Relaxed structures: amorphous Tb0.9Hf0.1O1.55 on GaN

The learned potential PET-MAD made the insulator by melting and quenching. DFT then relaxed each cell, the stacks only partly.

A periodic stack with two interfaces, and hydrogen caps where the channel is cut (Ga120H18Hf4N120O71Tb36), relaxed in r2SCAN:
369
Lattice="9.5674 5.5237 0 -9.5674 5.5237 0 0 0 45.551" pbc="T T T"
Ga -4.69 2.893 0.081
Ga 4.824 2.872 0.095
Ga -6.396 5.488 0.105
Ga -1.603 8.33 0.362
N 1.595 4.653 0.542
N 7.944 4.68 0.533
N 0.017 1.853 0.587
N 3.218 1.867 0.613
N -1.637 4.631 0.574
N 3.208 7.479 0.619
N -3.136 1.889 0.656
N -4.775 4.684 0.741
N 4.768 4.716 0.664
N -3.19 7.424 0.736
N -0.016 7.36 0.659
N 1.544 10.136 0.679
Ga -0.002 1.846 2.545
Ga -1.602 4.599 2.539
Ga 1.595 4.607 2.541
Ga -3.174 1.849 2.581
Ga 3.186 1.845 2.578
Ga -4.781 4.612 2.638
Ga 4.782 4.628 2.594
Ga 7.969 4.647 2.581
Ga 0.016 7.348 2.624
Ga 3.194 7.383 2.578
Ga 1.582 10.127 2.599
Ga -3.203 7.356 2.662
N 0 0 3.237
N -4.784 2.762 3.237
N -1.595 2.762 3.237
N 1.595 2.762 3.237
N 4.784 2.762 3.237
N -6.378 5.524 3.237
N -3.189 5.524 3.237
N 0 5.524 3.237
N 3.189 5.524 3.237
N 6.378 5.524 3.237
N -1.595 8.286 3.237
N 1.595 8.286 3.237
Ga 0 0 5.194
Ga -4.784 2.762 5.194
Ga -1.595 2.762 5.194
Ga 1.595 2.762 5.194
Ga 4.784 2.762 5.194
Ga -6.378 5.524 5.194
Ga -3.189 5.524 5.194
Ga 0 5.524 5.194
Ga 3.189 5.524 5.194
Ga 6.378 5.524 5.194
Ga -1.595 8.286 5.194
Ga 1.595 8.286 5.194
N -3.189 1.841 5.835
N 0 1.841 5.835
N 3.189 1.841 5.835
N -7.973 4.603 5.835
N -4.784 4.603 5.835
N -1.595 4.603 5.835
N 1.595 4.603 5.835
N 4.784 4.603 5.835
N 7.973 4.603 5.835
N -3.189 7.365 5.835
N 0 7.365 5.835
N 3.189 7.365 5.835
Ga -3.189 1.841 7.792
Ga 0 1.841 7.792
Ga 3.189 1.841 7.792
Ga -7.973 4.603 7.792
Ga -4.784 4.603 7.792
Ga -1.595 4.603 7.792
Ga 1.595 4.603 7.792
Ga 4.784 4.603 7.792
Ga 7.973 4.603 7.792
Ga -3.189 7.365 7.792
Ga 0 7.365 7.792
Ga 3.189 7.365 7.792
N 0 0 8.432
N -4.784 2.762 8.432
N -1.595 2.762 8.432
N 1.595 2.762 8.432
N 4.784 2.762 8.432
N -6.378 5.524 8.432
N -3.189 5.524 8.432
N 0 5.524 8.432
N 3.189 5.524 8.432
N 6.378 5.524 8.432
N -1.595 8.286 8.432
N 1.595 8.286 8.432
Ga 0 0 10.389
Ga -4.784 2.762 10.389
Ga -1.595 2.762 10.389
Ga 1.595 2.762 10.389
Ga 4.784 2.762 10.389
Ga -6.378 5.524 10.389
Ga -3.189 5.524 10.389
Ga 0 5.524 10.389
Ga 3.189 5.524 10.389
Ga 6.378 5.524 10.389
Ga -1.595 8.286 10.389
Ga 1.595 8.286 10.389
N -3.189 1.841 11.029
N 0 1.841 11.029
N 3.189 1.841 11.029
N -7.973 4.603 11.029
N -4.784 4.603 11.029
N -1.595 4.603 11.029
N 1.595 4.603 11.029
N 4.784 4.603 11.029
N 7.973 4.603 11.029
N -3.189 7.365 11.029
N 0 7.365 11.029
N 3.189 7.365 11.029
H -3.189 1.841 12.049
H 0 1.841 12.049
H 3.189 1.841 12.049
H -7.973 4.603 12.049
H -1.595 4.603 12.049
H 4.784 4.603 12.049
H -3.189 7.365 12.049
H 0 7.365 12.049
H 3.189 7.365 12.049
H -3.189 1.841 16.009
H 0 1.841 16.009
H 3.189 1.841 16.009
H -7.973 4.603 16.009
H -1.595 4.603 16.009
H 4.784 4.603 16.009
H -3.189 7.365 16.009
H 0 7.365 16.009
H 3.189 7.365 16.009
N -3.189 1.841 17.029
N 0 1.841 17.029
N 3.189 1.841 17.029
N -7.973 4.603 17.029
N -4.784 4.603 17.029
N -1.595 4.603 17.029
N 1.595 4.603 17.029
N 4.784 4.603 17.029
N 7.973 4.603 17.029
N -3.189 7.365 17.029
N 0 7.365 17.029
N 3.189 7.365 17.029
Ga 0 0 17.669
Ga -4.784 2.762 17.669
Ga -1.595 2.762 17.669
Ga 1.595 2.762 17.669
Ga 4.784 2.762 17.669
Ga -6.378 5.524 17.669
Ga -3.189 5.524 17.669
Ga 0 5.524 17.669
Ga 3.189 5.524 17.669
Ga 6.378 5.524 17.669
Ga -1.595 8.286 17.669
Ga 1.595 8.286 17.669
N 0 0 19.626
N -4.784 2.762 19.626
N -1.595 2.762 19.626
N 1.595 2.762 19.626
N 4.784 2.762 19.626
N -6.378 5.524 19.626
N -3.189 5.524 19.626
N 0 5.524 19.626
N 3.189 5.524 19.626
N 6.378 5.524 19.626
N -1.595 8.286 19.626
N 1.595 8.286 19.626
Ga -3.189 1.841 20.266
Ga 0 1.841 20.266
Ga 3.189 1.841 20.266
Ga -7.973 4.603 20.266
Ga -4.784 4.603 20.266
Ga -1.595 4.603 20.266
Ga 1.595 4.603 20.266
Ga 4.784 4.603 20.266
Ga 7.973 4.603 20.266
Ga -3.189 7.365 20.266
Ga 0 7.365 20.266
Ga 3.189 7.365 20.266
N -3.189 1.841 22.223
N 0 1.841 22.223
N 3.189 1.841 22.223
N -7.973 4.603 22.223
N -4.784 4.603 22.223
N -1.595 4.603 22.223
N 1.595 4.603 22.223
N 4.784 4.603 22.223
N 7.973 4.603 22.223
N -3.189 7.365 22.223
N 0 7.365 22.223
N 3.189 7.365 22.223
Ga 0 0 22.863
Ga -4.784 2.762 22.863
Ga -1.595 2.762 22.863
Ga 1.595 2.762 22.863
Ga 4.784 2.762 22.863
Ga -6.378 5.524 22.863
Ga -3.189 5.524 22.863
Ga 0 5.524 22.863
Ga 3.189 5.524 22.863
Ga 6.378 5.524 22.863
Ga -1.595 8.286 22.863
Ga 1.595 8.286 22.863
N 0 0 24.82
N -4.784 2.762 24.82
N -1.595 2.762 24.82
N 1.595 2.762 24.82
N 4.784 2.762 24.82
N -6.378 5.524 24.82
N -3.189 5.524 24.82
N 0 5.524 24.82
N 3.189 5.524 24.82
N 6.378 5.524 24.82
N -1.595 8.286 24.82
N 1.595 8.286 24.82
Ga 3.183 7.36 25.442
Ga 0.002 1.845 25.478
Ga -4.785 4.603 25.463
Ga -1.598 4.597 25.45
Ga 1.6 4.591 25.466
Ga 4.804 4.597 25.475
Ga 7.972 4.609 25.484
Ga -6.382 7.36 25.486
Ga -3.191 7.36 25.455
Ga 0.001 7.358 25.461
Ga 6.372 7.355 25.491
Ga 1.594 10.116 25.488
N 0.002 1.836 27.429
N 1.632 4.539 27.419
N -4.792 4.572 27.414
N -1.599 4.557 27.38
N 4.859 4.551 27.418
N -3.189 7.32 27.379
N -0.011 7.293 27.404
N 3.161 7.306 27.361
N -1.565 10.119 27.443
N -6.392 7.304 27.452
N 6.34 7.325 27.458
N 1.595 10.054 27.467
Ga 0.011 5.434 27.992
Ga -3.18 5.481 28.031
Ga 3.253 5.47 27.981
Ga -1.605 8.248 28.002
Ga 4.711 8.247 28.02
Ga -1.621 2.734 28.054
Ga 1.606 2.717 28.129
Ga -9.545 5.528 28.067
Ga -6.376 5.457 28.067
Ga -4.768 8.227 28.059
Ga 1.576 8.172 28.077
Ga 6.424 5.49 28.177
O 0.042 5.19 29.844
O 3.436 5.366 29.793
O -1.578 8.215 29.823
O 4.367 8.287 29.836
O 0.18 0.141 29.922
O -1.738 2.729 29.879
O -3.145 5.47 29.86
O 1.598 7.878 29.922
O -4.776 8.116 29.876
O 1.565 2.551 30.014
O -6.413 5.335 30.012
O 6.574 5.515 30.058
Tb -1.479 6.379 30.976
Tb -3.496 2.206 31.122
Tb 1.818 5.795 31.079
Hf -7.865 6.334 31.14
Tb 4.887 4.438 31.154
Tb -4.623 6.388 31.2
Hf 2.873 8.922 31.155
Tb -0.995 9.81 31.219
Tb -0.215 3.242 31.281
O 1.25 10.029 32.042
O -5.069 3.578 32.334
O -0.11 5.19 32.478
O 2.257 7.442 32.487
O -1.15 7.925 32.534
O 3.067 4.605 32.553
O -6.311 6.205 32.616
O 5.469 6.201 32.604
O -4.439 8.294 32.589
O 0.993 1.899 32.704
O -1.934 2.71 32.721
O -3.027 5.783 32.717
O 8.262 5.118 33.198
Tb 3.216 2.705 33.736
Tb -1.771 4.559 33.905
Tb 0.446 7.206 33.931
Tb 3.692 6.457 33.99
Tb -2.907 7.787 34.058
Tb -8.92 5.459 34.235
Tb 7.096 6.536 34.191
Tb -5.27 4.747 34.252
O 1.801 5.824 34.896
O -4.706 6.806 34.975
O 0.405 8.929 35.246
O -1.392 6.378 35.273
O 3.524 8.389 35.308
O -3.343 3.907 35.354
O -0.614 1.286 35.485
O -7.058 5.458 35.578
O 5.333 6.169 35.555
O -2.753 9.139 35.747
O 3.391 3.496 35.927
Tb 1.736 4.861 36.81
Tb 5.101 7.935 36.833
Tb -5.819 6.925 36.911
Tb -1.116 8.352 36.922
Tb 1.973 9.107 36.885
Tb -2.309 4.916 37.143
Tb 5.33 4.395 37.184
O -0.188 4.035 37.478
Tb -0.292 1.718 37.572
O 1.449 6.994 37.768
O -2.499 2.713 37.937
O 0.157 10.052 37.87
O 1.821 1.732 38.023
O -4.207 5.529 38.179
O -1.481 6.592 38.312
O 4.93 6.286 38.356
O 3.596 8.754 38.442
O 4.555 2.728 38.526
O -2.481 9.289 38.501
O 2.332 4.729 38.963
Tb 2.936 6.801 39.505
Tb 0.022 5.228 39.577
Tb -3.164 7.341 39.611
Tb 2.705 2.715 39.831
Tb 6.43 7.223 39.792
Tb -0.842 9.974 39.829
Tb -5.234 4.594 40.064
O -1.125 1.028 40.253
O 0.658 3.482 40.931
O -4.806 6.55 40.911
O -3.591 3.452 40.961
O -1.599 5.866 41.013
O 1.248 6.334 41.048
O 4.857 6.251 41.118
O 0.558 9.085 41.157
O -2.251 8.745 41.28
O -7.544 6.157 41.441
O 3.276 8.675 41.63
O 3.569 3.591 41.678
Tb 0.077 1.721 42.217
Tb 5.596 4.313 42.209
Tb -0.422 7.395 42.19
Tb 1.765 4.681 42.538
Hf 1.761 9.903 42.536
Tb -2.44 4.489 42.594
Hf 4.418 7.354 42.722
Tb -5.694 7.039 42.832
O 1.737 2.678 43.638
O -1.338 2.809 43.585
O -9.368 5.454 43.577
O -0.164 5.579 43.601
O 5.998 5.939 43.625
O 3.211 6.036 43.684
O 1.159 8.334 43.74
O -3.475 5.95 43.755
O 5.096 3.046 43.87
O -4.274 3.157 43.85
O -6.457 5.225 43.85
Ga 0.033 0.021 45.417
Ga -1.569 2.775 45.425
Ga -0.056 5.537 45.445
Ga 6.311 5.642 45.422
Ga 1.612 2.762 45.479
Ga -3.255 5.62 45.533
Ga 3.204 5.643 45.537
Ga 1.556 8.319 45.529

A periodic stack with two interfaces, and hydrogen caps where the channel is cut (Ga120H18Hf4N120O71Tb36), relaxed in r2SCAN:
369
Lattice="9.5674 5.5237 0 -9.5674 5.5237 0 0 0 45.7415" pbc="T T T"
Ga -1.609 2.772 0.02
Ga 3.202 5.502 0.013
Ga -0.011 11.036 0.002
Ga -6.366 5.528 0.394
N -0.01 1.831 0.646
N -3.204 1.858 0.648
N 3.212 1.869 0.594
N -4.762 4.593 0.639
N -1.596 4.623 0.624
N 1.609 4.575 0.648
N 0.015 7.348 0.649
N -3.187 7.371 0.638
N 3.205 7.364 0.623
N -1.595 10.122 0.63
N 1.602 10.096 0.633
N 4.8 4.601 0.653
Ga -0.003 1.843 2.585
Ga 3.194 1.879 2.607
Ga -4.755 4.585 2.623
Ga -1.589 4.609 2.574
Ga 1.594 4.605 2.582
Ga 4.787 4.605 2.583
Ga 7.965 4.601 2.578
Ga -3.189 7.369 2.575
Ga -0.001 7.359 2.582
Ga 3.192 7.364 2.572
Ga 6.377 7.364 2.584
Ga 1.572 10.107 2.624
N 0 0 3.237
N -4.784 2.762 3.237
N -1.595 2.762 3.237
N 1.595 2.762 3.237
N 4.784 2.762 3.237
N -6.378 5.524 3.237
N -3.189 5.524 3.237
N 0 5.524 3.237
N 3.189 5.524 3.237
N 6.378 5.524 3.237
N -1.595 8.286 3.237
N 1.595 8.286 3.237
Ga 0 0 5.194
Ga -4.784 2.762 5.194
Ga -1.595 2.762 5.194
Ga 1.595 2.762 5.194
Ga 4.784 2.762 5.194
Ga -6.378 5.524 5.194
Ga -3.189 5.524 5.194
Ga 0 5.524 5.194
Ga 3.189 5.524 5.194
Ga 6.378 5.524 5.194
Ga -1.595 8.286 5.194
Ga 1.595 8.286 5.194
N -3.189 1.841 5.834
N 0 1.841 5.834
N 3.189 1.841 5.834
N -7.973 4.603 5.834
N -4.784 4.603 5.834
N -1.595 4.603 5.834
N 1.595 4.603 5.834
N 4.784 4.603 5.834
N 7.973 4.603 5.834
N -3.189 7.365 5.834
N 0 7.365 5.834
N 3.189 7.365 5.834
Ga -3.189 1.841 7.792
Ga 0 1.841 7.792
Ga 3.189 1.841 7.792
Ga -7.973 4.603 7.792
Ga -4.784 4.603 7.792
Ga -1.595 4.603 7.792
Ga 1.595 4.603 7.792
Ga 4.784 4.603 7.792
Ga 7.973 4.603 7.792
Ga -3.189 7.365 7.792
Ga 0 7.365 7.792
Ga 3.189 7.365 7.792
N 0 0 8.432
N -4.784 2.762 8.432
N -1.595 2.762 8.432
N 1.595 2.762 8.432
N 4.784 2.762 8.432
N -6.378 5.524 8.432
N -3.189 5.524 8.432
N 0 5.524 8.432
N 3.189 5.524 8.432
N 6.378 5.524 8.432
N -1.595 8.286 8.432
N 1.595 8.286 8.432
Ga 0 0 10.389
Ga -4.784 2.762 10.389
Ga -1.595 2.762 10.389
Ga 1.595 2.762 10.389
Ga 4.784 2.762 10.389
Ga -6.378 5.524 10.389
Ga -3.189 5.524 10.389
Ga 0 5.524 10.389
Ga 3.189 5.524 10.389
Ga 6.378 5.524 10.389
Ga -1.595 8.286 10.389
Ga 1.595 8.286 10.389
N -3.189 1.841 11.029
N 0 1.841 11.029
N 3.189 1.841 11.029
N -7.973 4.603 11.029
N -4.784 4.603 11.029
N -1.595 4.603 11.029
N 1.595 4.603 11.029
N 4.784 4.603 11.029
N 7.973 4.603 11.029
N -3.189 7.365 11.029
N 0 7.365 11.029
N 3.189 7.365 11.029
H -3.189 1.841 12.049
H 0 1.841 12.049
H 3.189 1.841 12.049
H -7.973 4.603 12.049
H -1.595 4.603 12.049
H 4.784 4.603 12.049
H -3.189 7.365 12.049
H 0 7.365 12.049
H 3.189 7.365 12.049
H -3.189 1.841 16.009
H 0 1.841 16.009
H 3.189 1.841 16.009
H -7.973 4.603 16.009
H -1.595 4.603 16.009
H 4.784 4.603 16.009
H -3.189 7.365 16.009
H 0 7.365 16.009
H 3.189 7.365 16.009
N -3.189 1.841 17.029
N 0 1.841 17.029
N 3.189 1.841 17.029
N -7.973 4.603 17.029
N -4.784 4.603 17.029
N -1.595 4.603 17.029
N 1.595 4.603 17.029
N 4.784 4.603 17.029
N 7.973 4.603 17.029
N -3.189 7.365 17.029
N 0 7.365 17.029
N 3.189 7.365 17.029
Ga 0 0 17.669
Ga -4.784 2.762 17.669
Ga -1.595 2.762 17.669
Ga 1.595 2.762 17.669
Ga 4.784 2.762 17.669
Ga -6.378 5.524 17.669
Ga -3.189 5.524 17.669
Ga 0 5.524 17.669
Ga 3.189 5.524 17.669
Ga 6.378 5.524 17.669
Ga -1.595 8.286 17.669
Ga 1.595 8.286 17.669
N 0 0 19.626
N -4.784 2.762 19.626
N -1.595 2.762 19.626
N 1.595 2.762 19.626
N 4.784 2.762 19.626
N -6.378 5.524 19.626
N -3.189 5.524 19.626
N 0 5.524 19.626
N 3.189 5.524 19.626
N 6.378 5.524 19.626
N -1.595 8.286 19.626
N 1.595 8.286 19.626
Ga -3.189 1.841 20.266
Ga 0 1.841 20.266
Ga 3.189 1.841 20.266
Ga -7.973 4.603 20.266
Ga -4.784 4.603 20.266
Ga -1.595 4.603 20.266
Ga 1.595 4.603 20.266
Ga 4.784 4.603 20.266
Ga 7.973 4.603 20.266
Ga -3.189 7.365 20.266
Ga 0 7.365 20.266
Ga 3.189 7.365 20.266
N -3.189 1.841 22.223
N 0 1.841 22.223
N 3.189 1.841 22.223
N -7.973 4.603 22.223
N -4.784 4.603 22.223
N -1.595 4.603 22.223
N 1.595 4.603 22.223
N 4.784 4.603 22.223
N 7.973 4.603 22.223
N -3.189 7.365 22.223
N 0 7.365 22.223
N 3.189 7.365 22.223
Ga 0 0 22.863
Ga -4.784 2.762 22.863
Ga -1.595 2.762 22.863
Ga 1.595 2.762 22.863
Ga 4.784 2.762 22.863
Ga -6.378 5.524 22.863
Ga -3.189 5.524 22.863
Ga 0 5.524 22.863
Ga 3.189 5.524 22.863
Ga 6.378 5.524 22.863
Ga -1.595 8.286 22.863
Ga 1.595 8.286 22.863
N 0 0 24.82
N -4.784 2.762 24.82
N -1.595 2.762 24.82
N 1.595 2.762 24.82
N 4.784 2.762 24.82
N -6.378 5.524 24.82
N -3.189 5.524 24.82
N 0 5.524 24.82
N 3.189 5.524 24.82
N 6.378 5.524 24.82
N -1.595 8.286 24.82
N 1.595 8.286 24.82
Ga -4.78 4.598 25.445
Ga -3.181 1.844 25.451
Ga 3.194 1.847 25.477
Ga 0.006 1.852 25.503
Ga -1.602 4.604 25.48
Ga 1.587 4.61 25.49
Ga 4.771 4.601 25.456
Ga -3.193 7.372 25.467
Ga 0 7.352 25.483
Ga 3.192 7.366 25.481
Ga -1.584 10.126 25.461
Ga 1.575 10.124 25.461
N -3.158 1.823 27.389
N -4.793 4.58 27.369
N -1.662 4.602 27.425
N 1.562 4.629 27.443
N 4.735 4.612 27.393
N -0.002 7.315 27.446
N -6.353 7.355 27.442
N -3.198 7.409 27.408
N 3.199 7.381 27.441
N -1.575 10.13 27.404
N 1.516 10.118 27.409
N 0.032 1.901 27.49
Ga 6.36 5.495 27.946
Ga -4.734 2.76 28.035
Ga -6.409 5.464 27.952
Ga -3.252 5.565 28.047
Ga -1.58 8.283 28.033
Ga 1.58 8.274 28.032
Ga -0.04 0.05 28.12
Ga -1.616 2.781 28.091
Ga 1.679 2.818 28.11
Ga 4.791 2.805 28.089
Ga -0.073 5.461 28.148
Ga 3.161 5.53 28.104
O -6.521 5.231 29.752
O 6.373 5.301 29.765
O -3.558 5.712 29.839
O 3.094 5.593 29.93
O 5.072 8.087 29.863
O 1.573 8.224 29.923
O -1.491 8.26 29.88
O -0.057 0.295 29.989
O -1.656 2.757 29.983
O 4.808 2.916 29.971
O 1.962 3.009 29.971
O -0.417 5.299 29.971
Tb -5.364 6.555 30.924
Tb 0.323 2.256 31.013
Tb 3.402 7.468 31.003
Tb 6.548 6.952 31.107
Tb -0.047 7.111 31.089
Tb -2.992 9.197 31.055
Tb 1.434 10.165 31.121
Tb -2.343 4.683 31.33
Tb 3.029 4.306 31.715
O -7.553 6.596 32.125
O 4.516 5.912 32.396
O 1.633 6.212 32.407
O 3.131 9.214 32.409
O -4.125 5.722 32.474
O -0.638 3.475 32.602
O 0.2 8.923 32.575
O -3.319 2.961 32.676
O 7.175 5.37 32.712
O -1.469 6.358 32.719
O 5.054 3.207 32.803
O 2.09 3.762 33.889
Tb -4.73 4.132 33.942
Tb 0.135 5.171 33.882
Tb 1.963 7.995 33.892
Hf 5.456 4.99 34.002
Tb -3.334 7.022 34.016
Tb -0.79 10.085 34.201
Tb -1.774 2.512 34.265
Tb -7.406 6.455 34.346
O -0.09 1.076 34.661
O -2.816 9.062 34.844
O -2.719 4.455 35.019
O 3.838 8.05 35.009
O 1.531 9.906 35.001
O -5.15 6.257 35.093
O 6.502 6.351 35.367
O 0.734 6.849 35.37
O -0.132 3.821 35.733
O 4.24 4.893 35.689
Tb 2.119 3.93 36.015
O 2.12 1.801 36.405
O -0.744 9.956 36.383
Tb 4.582 7.019 36.728
Tb 0.944 8.497 36.914
Tb 0.085 0.875 37.047
Tb 6.714 4.423 37.006
Tb -1.884 4.204 37.147
Tb -5.277 6.858 37.37
O 2.725 7.479 37.895
O -3.469 5.603 38.033
O -3.602 2.917 38.084
O -3.684 8.294 38.135
O 5.298 5.666 38.369
O -0.673 2.531 38.466
O -8.477 5.039 38.489
O -0.481 8.098 38.544
O 3.109 2.721 38.784
O -0.974 5.269 38.795
O 7.979 5.282 38.761
O -5.917 5.362 38.914
Hf -4.365 4.352 39.403
Tb -2.279 7.043 39.453
Tb 6.792 6.875 39.609
Tb 4.587 4.073 39.736
Hf -0.262 9.668 39.805
Tb -7.5 6.608 39.938
Tb 2.728 7.289 40.005
Hf -0.324 3.882 40.068
O 4.716 8.217 40.684
O -3.421 5.313 40.903
O -4.005 8.132 41.02
O 1.318 8.577 41.018
O -1.707 2.871 41.1
O 1.126 2.858 41.074
O 3.248 5.447 41.07
O -1.368 8.482 41.102
O 0.271 5.477 41.206
O 6.083 5.499 41.17
O -9.287 5.626 41.167
O -6.509 5.915 41.806
Tb -4.639 6.69 42.447
Tb 1.776 4.487 42.635
Tb -0.064 7.251 42.598
Tb -2.851 9.38 42.599
Tb 1.658 10.036 42.643
Tb -0.187 1.756 42.703
Tb -3.12 3.766 42.666
Tb 4.675 6.452 42.662
O -4.758 2.839 43.816
O -4.574 8.382 43.819
O 1.471 2.665 43.867
O -1.66 2.803 43.93
O -9.403 5.489 43.923
O -3.388 5.53 43.875
O 0.197 5.482 43.895
O 3.245 5.477 43.932
O 6.31 5.617 43.903
O -1.53 8.199 43.914
O 1.549 8.219 43.856
Ga 4.84 2.808 45.649
Ga 1.567 2.752 45.695
Ga 0.026 5.504 45.705
Ga 6.378 5.545 45.725
Ga -3.172 5.558 45.707
Ga 1.6 8.219 45.689
Ga -1.573 8.267 45.736
Ga 4.784 8.276 45.677
